Relaxed structures: Fm-3m RbF(100) on Pm-3m RbAu(110)

3 cells of RbF(100) on 2 of RbAu(110), with [011] along [001]; the film is strained by +2.4% and −3.5% in the plane and +0.4% along its normal. The learned potential PET-MAD placed the film on the substrate, for up to three pairs of terminations. DFT then relaxed up to 6 Å on each side of the interface, with the rest of the substrate held and the rest of the film rigid, and the same atoms of each slab alone.

The interface (16 Au, 21 F and 37 Rb atoms), relaxed in r2SCAN+rVV10:
74
Lattice="4.0465 0 0 0 11.4453 0 0 0 53.76" pbc="T T F"
Rb 4.043 2.87 6.902
Rb 4.043 8.593 6.902
Au 2.016 0.012 7.084
Au 2.016 5.735 7.084
Rb 4.043 0.004 9.835
Au 2.021 2.867 9.755
Rb 4.043 5.726 9.835
Au 2.021 8.589 9.755
Au 2.023 0 12.639
Rb 0 2.861 12.639
Au 2.023 5.723 12.639
Rb 0 8.584 12.639
Rb 0 0 15.501
Au 2.023 2.861 15.501
Rb 0 5.723 15.501
Au 2.023 8.584 15.501
Au 2.023 0 18.362
Rb 0 2.861 18.362
Au 2.023 5.723 18.362
Rb 0 8.584 18.362
Rb 0 0 21.223
Au 2.023 2.861 21.223
Rb 0 5.723 21.223
Au 2.023 8.584 21.223
Rb 4.032 2.99 23.901
Rb 4.03 8.702 24.092
Au 2.007 5.854 24.169
Au 2.005 0.22 24.279
Au 1.998 2.569 26.476
Au 1.995 8.397 26.864
Rb 4.014 5.438 27.014
Rb 4.013 11.357 27.1
F 3.969 0.786 29.845
F 3.968 4.803 29.806
Rb 1.942 2.794 29.852
Rb 1.945 6.74 30.024
Rb 1.946 10.319 30.062
F 3.969 8.538 30.279
Rb 3.959 0.922 32.728
F 1.936 2.828 32.715
Rb 3.96 4.733 32.712
F 1.936 6.614 32.812
F 1.936 10.483 32.822
Rb 3.959 8.544 32.901
F 3.959 0.926 35.591
Rb 1.936 2.833 35.591
F 3.959 4.741 35.591
Rb 1.936 6.648 35.591
F 3.959 8.556 35.591
Rb 1.936 10.464 35.591
Rb 3.959 0.926 38.397
F 1.936 2.833 38.397
Rb 3.959 4.741 38.397
F 1.936 6.648 38.397
Rb 3.959 8.556 38.397
F 1.936 10.464 38.397
F 3.959 0.926 41.203
Rb 1.936 2.833 41.203
F 3.959 4.741 41.203
Rb 1.936 6.648 41.203
F 3.959 8.556 41.203
Rb 1.936 10.464 41.203
Rb 3.967 0.934 44.004
F 1.938 2.841 44.037
Rb 3.967 4.75 44.004
F 1.938 6.656 44.037
Rb 3.967 8.565 44.004
F 1.938 10.471 44.037
F 3.958 0.927 46.762
Rb 1.935 2.835 46.819
F 3.958 4.742 46.762
Rb 1.935 6.65 46.819
F 3.958 8.557 46.762
Rb 1.935 10.465 46.819

The strained slab of Fm-3m RbF(100) alone (21 F and 21 Rb atoms), relaxed in r2SCAN+rVV10:
42
Lattice="4.0465 0 0 0 11.4453 0 0 0 30.24" pbc="T T F"
Rb 1.931 2.87 6.697
Rb 1.931 6.685 6.697
Rb 1.931 10.5 6.697
F 3.954 0.963 6.754
F 3.954 4.778 6.754
F 3.954 8.593 6.754
Rb 3.954 0.962 9.515
F 1.93 2.871 9.485
Rb 3.954 4.777 9.515
F 1.93 6.686 9.485
Rb 3.954 8.592 9.515
F 1.93 10.501 9.485
F 3.955 0.961 12.315
Rb 1.931 2.868 12.315
F 3.955 4.776 12.315
Rb 1.931 6.683 12.315
F 3.955 8.591 12.315
Rb 1.931 10.498 12.315
Rb 3.955 0.961 15.121
F 1.931 2.868 15.121
Rb 3.955 4.776 15.121
F 1.931 6.683 15.121
Rb 3.955 8.591 15.121
F 1.931 10.498 15.121
F 3.955 0.961 17.927
Rb 1.931 2.868 17.927
F 3.955 4.776 17.927
Rb 1.931 6.683 17.927
F 3.955 8.591 17.927
Rb 1.931 10.498 17.927
Rb 3.962 0.969 20.729
Rb 3.962 4.784 20.729
Rb 3.962 8.6 20.729
F 1.934 2.876 20.761
F 1.934 6.691 20.761
F 1.934 10.506 20.761
F 3.954 0.962 23.486
Rb 1.931 2.87 23.543
F 3.954 4.777 23.486
Rb 1.931 6.685 23.543
F 3.954 8.592 23.486
Rb 1.931 10.5 23.543
